Relaxed crystal structures

Na3Fe4O8 (C2/m), relaxed in r2SCAN:
{"group": "C2/m", "cell": {"a": 10.308, "b": 5.978, "c": 6.42, "beta": 122.95}, "sites": [["Na", "4f", 0.25, 0.25, 0.5], ["Na", "2d", 0, 0.5, 0.5], ["Fe", "2a", 0, 0, 0], ["Fe", "2b", 0, 0.5, 0], ["Fe", "4e", 0.25, 0.25, 0], ["O", "4i", 0.2356, 0, 0.1983], ["O", "8j", 0.9823, 0.2545, 0.1931], ["O", "4i", 0.7136, 0, 0.1875]]}

Na3FeO4 (P2/c), relaxed in r2SCAN:
{"group": "P2/c", "cell": {"a": 5.65, "b": 6.345, "c": 5.157, "beta": 109.72}, "sites": [["Fe", "2e", 0, 0.1276, 0.25], ["Na", "2e", 0, 0.6194, 0.25], ["Na", "2f", 0.5, 0.8842, 0.25], ["Na", "2f", 0.5, 0.3708, 0.25], ["O", "4g", 0.1866, 0.0965, 0.0084], ["O", "4g", 0.2148, 0.32, 0.4483]]}

Na2Fe2O5 (P4/nmm), relaxed in r2SCAN:
{"group": "P4/nmm", "origin": 1, "cell": {"a": 6.628, "c": 5.076}, "sites": [["Na", "4e", 0.25, 0.25, 0.5], ["Fe", "2a", 0, 0, 0], ["Fe", "2c", 0, 0.5, 0.1089], ["O", "8i", 0, 0.2323, 0.1979], ["O", "2c", 0, 0.5, 0.7774]]}

Na7Fe2O6 (P21/m), relaxed in r2SCAN:
{"group": "P2_1/m", "cell": {"a": 5.757, "b": 10.342, "c": 6.704, "beta": 94.75}, "sites": [["Na", "2e", 0.0587, 0.25, 0.21], ["Na", "4f", 0.0653, 0.1013, 0.8214], ["Na", "4f", 0.1968, 0.5995, 0.5613], ["Na", "4f", 0.3928, 0.0479, 0.1759], ["Fe", "2e", 0.3835, 0.25, 0.5471], ["Fe", "2e", 0.6295, 0.25, 0.9555], ["O", "2e", 0.312, 0.25, 0.9846], ["O", "2e", 0.695, 0.25, 0.6764], ["O", "4f", 0.2151, 0.1038, 0.4654], ["O", "4f", 0.2307, 0.5995, 0.9247]]}

Na3FeO3 (P-1), relaxed in r2SCAN:
{"group": "P-1", "cell": {"a": 5.773, "b": 5.925, "c": 6.436, "alpha": 61.34, "beta": 86.59, "gamma": 85.86}, "sites": [["Na", "2i", 0.0633, 0.7054, 0.5546], ["Na", "2i", 0.1343, 0.2542, 0.0141], ["Na", "2i", 0.4396, 0.5135, 0.2483], ["Fe", "2i", 0.3665, 0.0001, 0.6786], ["O", "2i", 0.2564, 0.3134, 0.6497], ["O", "2i", 0.2449, 0.6927, 0.8956], ["O", "2i", 0.3033, 0.0416, 0.3668]]}

Na6Fe4O9 (C2), relaxed in r2SCAN:
{"group": "C2", "cell": {"a": 9.548, "b": 5.135, "c": 10.043, "beta": 91.67}, "sites": [["Na", "4c", 0.0688, 0, 0.6455], ["Na", "4c", 0.1302, 0.0506, 0.937], ["Na", "4c", 0.1418, 0.4903, 0.4493], ["Fe", "4c", 0.0581, 0.534, 0.1644], ["Fe", "4c", 0.2305, 0.0343, 0.2728], ["O", "2a", 0, 0.4051, 0], ["O", "4c", 0.0749, 0.4601, 0.7057], ["O", "4c", 0.1025, 0.8842, 0.1468], ["O", "4c", 0.1537, 0.9848, 0.4344], ["O", "4c", 0.2282, 0.391, 0.2268]]}

Na4Fe2O5 (P-1), relaxed in r2SCAN:
{"group": "P-1", "cell": {"a": 5.628, "b": 5.688, "c": 5.724, "alpha": 71.77, "beta": 69.44, "gamma": 68.61}, "sites": [["Na", "2i", 0.1939, 0.4154, 0.6662], ["Na", "2i", 0.4633, 0.7511, 0.8115], ["Fe", "2i", 0.1312, 0.9234, 0.2832], ["O", "1a", 0, 0, 0], ["O", "2i", 0.129, 0.1933, 0.4179], ["O", "2i", 0.434, 0.6652, 0.2377]]}

Na6Fe4O9 (P-1), relaxed in r2SCAN:
{"group": "P-1", "cell": {"a": 5.368, "b": 5.104, "c": 10.204, "alpha": 87.47, "beta": 90.02, "gamma": 63.01}, "sites": [["Na", "2i", 0.1354, 0.4089, 0.6423], ["Na", "2i", 0.2343, 0.3015, 0.9268], ["Na", "2i", 0.2865, 0.8716, 0.4494], ["Fe", "2i", 0.1196, 1.0111, 0.1683], ["Fe", "2i", 0.4626, 0.3371, 0.2749], ["O", "1a", 0, 0, 0], ["O", "2i", 0.1519, 0.937, 0.7055], ["O", "2i", 0.2039, 0.3268, 0.1521], ["O", "2i", 0.308, 0.3496, 0.4348], ["O", "2i", 0.4584, 0.7025, 0.2313]]}

Na6Fe4O9 (C2), relaxed in r2SCAN:
{"group": "C2", "cell": {"a": 10.818, "b": 5.179, "c": 9.86, "beta": 116.8}, "sites": [["Na", "4c", 0.8486, 0.8131, 0.3008], ["Na", "4c", 1.0396, 0.3, 0.1619], ["Na", "4c", 0.9351, 0.3472, 0.3523], ["Fe", "4c", 0.1702, 0.8, 0.0441], ["Fe", "4c", 0.1834, 0.8044, 0.3944], ["O", "2a", 0, -0.0426, 0], ["O", "4c", 0.3187, 0.0379, 0.0871], ["O", "4c", 0.2064, 0.6476, 0.231], ["O", "4c", 0.0348, 0.0088, 0.3285], ["O", "4c", 0.3377, 0.0349, 0.4873]]}
